Relaxed point defects in La2Ba2SrCu2Ti3O15 (Pma2)

Each is one defect in a periodic cell, named by the atoms that it adds and removes. Nearby atoms may have rearranged, and its site needn't be the most stable one. Unless it was free, the lattice is the bulk crystal's, which may come from another functional.

One O vacancy (Ba32Cu32La32O239Sr16Ti48, net moment 0.2 μB), relaxed in r2SCAN+U:
399
Lattice="0 11.0859 0 -11.055 5.5429 0 0 0 40.0552" pbc="T T T"
O 0 -0.001 1.727
O -8.291 5.542 1.727
O -5.528 5.542 1.726
O -2.764 5.542 1.726
O 0 5.542 1.727
O -8.291 11.085 1.727
O -5.528 11.085 1.726
O -2.764 11.085 1.726
O -5.528 2.771 1.845
O -2.763 2.771 1.845
O 0 2.771 1.846
Cu -6.909 4.15 1.85
Cu -1.382 4.15 1.85
Cu -9.673 6.935 1.85
Cu -4.146 6.934 1.849
O -8.292 8.314 1.846
O -5.528 8.314 1.845
O -2.764 8.314 1.845
O 0 8.314 1.845
Cu -6.91 9.693 1.85
Cu -1.382 9.693 1.85
Cu -9.673 12.477 1.85
Cu -4.145 12.477 1.849
O -8.291 13.857 1.845
Ba -1.38 1.386 3.788
Ba -4.145 4.156 3.787
Ba -6.911 6.929 3.788
Ba -1.382 6.928 3.787
Ba -9.673 9.698 3.788
Ba -4.146 9.699 3.787
Ba -6.91 12.471 3.787
Ba -9.673 15.243 3.788
O -6.909 4.168 4.087
O -1.382 4.17 4.089
O -9.673 6.916 4.092
O -4.146 6.915 4.087
O -6.909 9.712 4.089
O -1.382 9.711 4.087
O -9.673 12.459 4.09
O -4.145 12.458 4.087
Ti -6.91 4.166 5.89
Ti -1.383 4.167 5.892
Ti -9.673 6.918 5.896
Ti -4.146 6.918 5.889
Ti -6.909 9.709 5.892
Ti -1.382 9.709 5.89
Ti -9.673 12.461 5.892
Ti -4.145 12.461 5.889
O -2.764 2.77 6.121
O -0.001 2.772 6.122
O -8.29 5.541 6.107
O -5.528 5.541 6.107
O -2.765 5.543 6.107
O 0 5.543 6.11
O -8.291 8.314 6.122
O -5.527 8.313 6.121
O -2.764 8.313 6.123
O 0 8.314 6.123
O -8.291 11.085 6.11
O -5.527 11.086 6.107
O -2.764 11.084 6.107
O -0.001 11.084 6.107
O -8.291 13.857 6.123
O -5.527 13.856 6.123
Ba -1.38 1.405 8.047
Ba -4.147 4.135 8.046
Ba -6.912 6.948 8.047
Ba -1.384 6.949 8.047
Ba -9.673 9.678 8.047
Ba -4.144 9.678 8.046
Ba -6.908 12.492 8.047
Ba -9.673 15.223 8.048
O -9.673 6.85 8.346
O -6.908 4.236 8.36
O -1.39 4.233 8.352
O -4.154 6.848 8.357
O -6.902 9.776 8.352
O -1.383 9.779 8.36
O -9.673 12.396 8.355
O -4.138 12.391 8.357
Ti -6.905 4.145 10.197
Ti -1.383 4.148 10.19
Ti -9.673 6.935 10.195
Ti -4.143 6.937 10.193
Ti -6.909 9.691 10.19
Ti -1.386 9.688 10.197
Ti -9.673 12.479 10.191
Ti -4.148 12.48 10.193
O -5.521 2.773 10.265
O -2.764 2.767 10.304
O -0.007 2.773 10.27
O -8.284 8.316 10.27
O -5.527 8.31 10.304
O -2.77 8.316 10.265
O -0.001 8.313 10.288
O -8.291 13.856 10.288
O -8.288 5.536 10.531
O -5.527 5.545 10.549
O -2.767 5.541 10.521
O -0.001 5.544 10.523
O -8.291 11.087 10.523
O -5.524 11.084 10.521
O -2.764 11.088 10.549
O -0.003 11.079 10.531
La -1.375 1.426 12.232
O -1.384 3.934 12.248
La -4.149 4.127 12.243
La -1.388 6.947 12.24
La -6.916 6.969 12.232
O -9.673 7.191 12.199
O -6.908 9.477 12.248
La -9.673 9.671 12.234
La -4.142 9.67 12.243
La -6.904 12.49 12.24
La -9.673 15.2 12.225
O -6.883 3.871 12.255
O -4.093 7.181 12.262
O -1.408 9.414 12.255
O -9.673 12.713 12.256
O -4.199 12.724 12.262
O -8.289 5.533 13.854
O -5.528 5.546 13.902
O -0.002 5.543 13.926
O -8.29 11.086 13.926
O -2.763 11.089 13.902
O -0.002 11.076 13.854
O -2.757 5.543 13.972
O -5.534 11.086 13.972
O -2.762 2.776 14.238
O -0.002 2.763 14.213
Ti -9.673 6.914 14.235
O -8.289 8.306 14.213
O -5.529 8.319 14.238
O -5.525 2.787 14.323
Ti -1.37 4.148 14.268
Ti -6.913 4.16 14.273
Ti -4.152 6.933 14.275
O -2.766 8.33 14.323
O -0.001 8.314 14.275
Ti -6.921 9.691 14.268
Ti -1.378 9.703 14.273
Ti -9.673 12.472 14.273
Ti -4.14 12.476 14.275
O -8.291 13.857 14.275
O -9.673 6.715 16.012
O -1.318 4.27 16.11
O -6.97 4.412 16.101
O -4.197 6.742 16.093
O -6.973 9.813 16.11
O -1.322 9.955 16.101
O -9.673 12.262 16.096
O -4.094 12.285 16.093
Sr -1.336 1.421 16.411
Sr -4.148 4.147 16.369
Sr -1.371 6.926 16.369
Sr -6.955 6.964 16.411
Sr -9.673 9.65 16.425
Sr -4.143 9.69 16.369
Sr -6.92 12.469 16.369
Sr -9.673 15.254 16.387
O -2.768 8.308 18.006
O -11.049 13.867 18.048
O -8.297 13.867 18.048
O -5.523 13.851 18.006
O -2.757 2.771 18.06
Cu -6.914 4.171 18.103
Cu -1.386 4.172 18.112
Cu -4.149 6.925 18.075
O -5.534 8.314 18.06
Cu -6.905 9.715 18.112
Cu -1.377 9.714 18.103
Cu -9.673 12.464 18.084
Cu -4.143 12.468 18.075
O -0.006 5.546 18.237
O -2.777 5.559 18.188
Cu -9.673 6.924 18.245
O -8.285 11.089 18.237
O -5.514 11.102 18.188
O -5.527 5.543 18.253
O -10.995 8.266 18.26
O -8.351 8.266 18.26
O -2.765 11.086 18.253
O -11.005 5.609 18.417
O -8.341 5.609 18.417
La -1.491 1.423 20.021
O -6.846 3.96 19.971
O -1.482 4.121 19.983
La -4.154 4.151 20.023
La -1.419 6.928 20.024
La -6.8 6.965 20.021
O -4.119 7.062 19.963
O -1.445 9.503 19.971
O -6.809 9.664 19.983
La -4.137 9.694 20.023
La -9.673 9.819 20.028
La -6.872 12.471 20.024
O -9.673 12.55 19.98
O -4.173 12.605 19.963
La -9.673 15.136 20.016
O -11.01 5.592 21.64
O -8.336 5.592 21.64
O -10.994 8.257 21.664
O -8.352 8.257 21.664
O -5.527 5.545 21.773
O -0.006 5.541 21.795
O -2.783 5.56 21.809
Cu -9.673 6.919 21.761
O -8.285 11.084 21.795
O -5.508 11.103 21.809
O -2.765 11.088 21.773
O -5.514 2.764 21.89
O -2.76 2.766 21.875
Cu -6.909 4.149 21.872
Cu -1.387 4.156 21.886
Cu -4.147 6.937 21.905
O -5.531 8.309 21.875
O -2.778 8.307 21.89
O -0.001 8.317 21.868
Cu -6.904 9.699 21.886
Cu -1.382 9.692 21.872
Cu -9.673 12.479 21.911
Cu -4.145 12.48 21.905
O -8.291 13.86 21.868
Ba -1.353 1.383 23.8
Ba -4.145 4.158 23.829
Ba -6.938 6.925 23.8
Ba -1.386 6.931 23.829
Ba -9.673 9.67 23.797
Ba -4.146 9.701 23.829
Ba -6.905 12.474 23.829
Ba -9.673 15.271 23.804
O -1.355 4.134 24.097
O -6.927 4.187 24.101
O -4.165 6.922 24.122
O -6.936 9.677 24.097
O -1.364 9.73 24.101
O -9.673 12.465 24.099
O -4.126 12.465 24.122
O -9.673 6.935 24.198
Ti -6.915 4.173 25.915
Ti -1.375 4.159 25.914
Ti -4.151 6.92 25.92
Ti -6.916 9.702 25.914
Ti -1.376 9.716 25.915
Ti -9.673 12.462 25.904
Ti -4.141 12.463 25.92
Ti -9.673 6.922 25.974
O -5.529 2.773 26.137
O -2.76 2.773 26.148
O -5.53 5.541 26.129
O -2.76 5.539 26.113
O -5.531 8.316 26.148
O -2.762 8.316 26.137
O 0.001 8.313 26.136
O -11.054 11.085 26.116
O -8.293 11.085 26.116
O -5.531 11.082 26.113
O -2.761 11.084 26.129
O -8.292 13.856 26.136
O -0.007 2.78 26.18
O -8.285 5.536 26.153
O -8.284 8.323 26.18
O -0.006 11.079 26.153
Ba -1.388 1.405 28.083
Ba -4.145 4.137 28.07
Ba -6.903 6.948 28.083
Ba -1.381 6.95 28.066
Ba -9.673 9.691 28.082
Ba -4.146 9.68 28.07
Ba -6.91 12.493 28.066
Ba -9.673 15.214 28.077
O -6.907 4.23 28.374
O -1.385 4.243 28.375
O -9.673 6.849 28.375
O -4.141 6.849 28.37
O -6.906 9.786 28.375
O -1.384 9.773 28.374
O -9.673 12.394 28.373
O -4.15 12.392 28.37
Ti -6.909 4.147 30.215
Ti -1.383 4.149 30.215
Ti -9.673 6.938 30.217
Ti -4.143 6.938 30.215
Ti -6.908 9.692 30.215
Ti -1.382 9.69 30.215
Ti -9.673 12.481 30.216
Ti -4.148 12.481 30.215
O -2.765 2.772 30.295
O -0.001 2.771 30.298
O -8.291 8.314 30.298
O -5.526 8.315 30.295
O -2.764 8.313 30.3
O 0 8.313 30.3
O -8.291 13.856 30.3
O -5.528 13.856 30.3
O 0 -0.001 30.55
O -8.291 5.542 30.55
O -5.527 5.543 30.547
O -2.764 11.086 30.547
O -2.764 5.543 30.553
O 0 5.542 30.551
O -8.292 11.085 30.551
O -5.527 11.086 30.553
La -1.383 1.417 32.259
O -6.908 3.903 32.266
O -1.384 3.9 32.266
La -4.146 4.126 32.259
La -6.908 6.96 32.259
La -1.381 6.96 32.259
O -9.673 7.183 32.265
O -4.149 7.184 32.265
O -6.907 9.443 32.266
O -1.383 9.445 32.266
La -9.673 9.668 32.259
La -4.146 9.669 32.259
La -6.91 12.503 32.259
O -9.673 12.727 32.266
O -4.142 12.727 32.265
La -9.673 15.212 32.259
O 0 0 33.927
O -8.291 5.543 33.927
O -5.527 5.542 33.928
O -2.764 5.543 33.927
O 0 5.542 33.927
O -8.291 11.085 33.927
O -5.527 11.086 33.927
O -2.764 11.085 33.928
O -5.528 2.771 34.28
O -2.764 2.771 34.283
O 0 2.771 34.281
Ti -6.909 4.156 34.289
Ti -1.382 4.156 34.289
Ti -9.673 6.929 34.29
Ti -4.146 6.929 34.29
O -8.291 8.314 34.281
O -5.527 8.314 34.283
O -2.764 8.314 34.28
O 0 8.314 34.281
Ti -6.909 9.699 34.289
Ti -1.382 9.699 34.289
Ti -9.673 12.472 34.289
Ti -4.146 12.472 34.29
O -8.291 13.857 34.281
O -6.909 4.356 36.108
O -1.382 4.357 36.108
O -9.673 6.728 36.108
O -4.145 6.728 36.108
O -6.91 9.9 36.108
O -1.382 9.899 36.108
O -9.673 12.271 36.108
O -4.146 12.271 36.108
Sr -1.382 1.398 36.405
Sr -4.146 4.143 36.405
Sr -6.909 6.941 36.405
Sr -1.382 6.942 36.405
Sr -9.673 9.687 36.405
Sr -4.146 9.686 36.405
Sr -6.909 12.484 36.405
Sr -9.673 15.229 36.405
O -5.527 2.771 38.055
O -2.764 2.771 38.054
O 0 2.771 38.054
Cu -6.909 4.165 38.116
Cu -1.382 4.165 38.116
Cu -9.673 6.92 38.116
Cu -4.146 6.92 38.116
O -8.291 8.314 38.054
O -5.528 8.314 38.054
O -2.764 8.314 38.055
O 0 8.314 38.054
Cu -6.909 9.708 38.116
Cu -1.382 9.708 38.116
Cu -9.673 12.463 38.116
Cu -4.146 12.463 38.116
O -8.291 13.857 38.054
O 0 -0.001 38.281
O -8.291 5.542 38.281
O -5.528 5.542 38.281
O -2.764 5.542 38.282
O 0 5.542 38.281
O -8.291 11.085 38.281
O -5.528 11.085 38.282
O -2.764 11.085 38.281
La -1.382 1.401 40.044
O -6.91 3.995 39.993
O -1.382 3.995 39.993
La -4.146 4.141 40.044
La -6.909 6.944 40.044
La -1.382 6.944 40.044
O -9.673 7.09 39.993
O -4.146 7.09 39.993
O -6.91 9.537 39.993
O -1.381 9.538 39.993
La -9.673 9.684 40.044
La -4.146 9.684 40.044
La -6.909 12.487 40.044
O -9.673 12.633 39.993
O -4.145 12.633 39.993
La -9.673 15.227 40.044
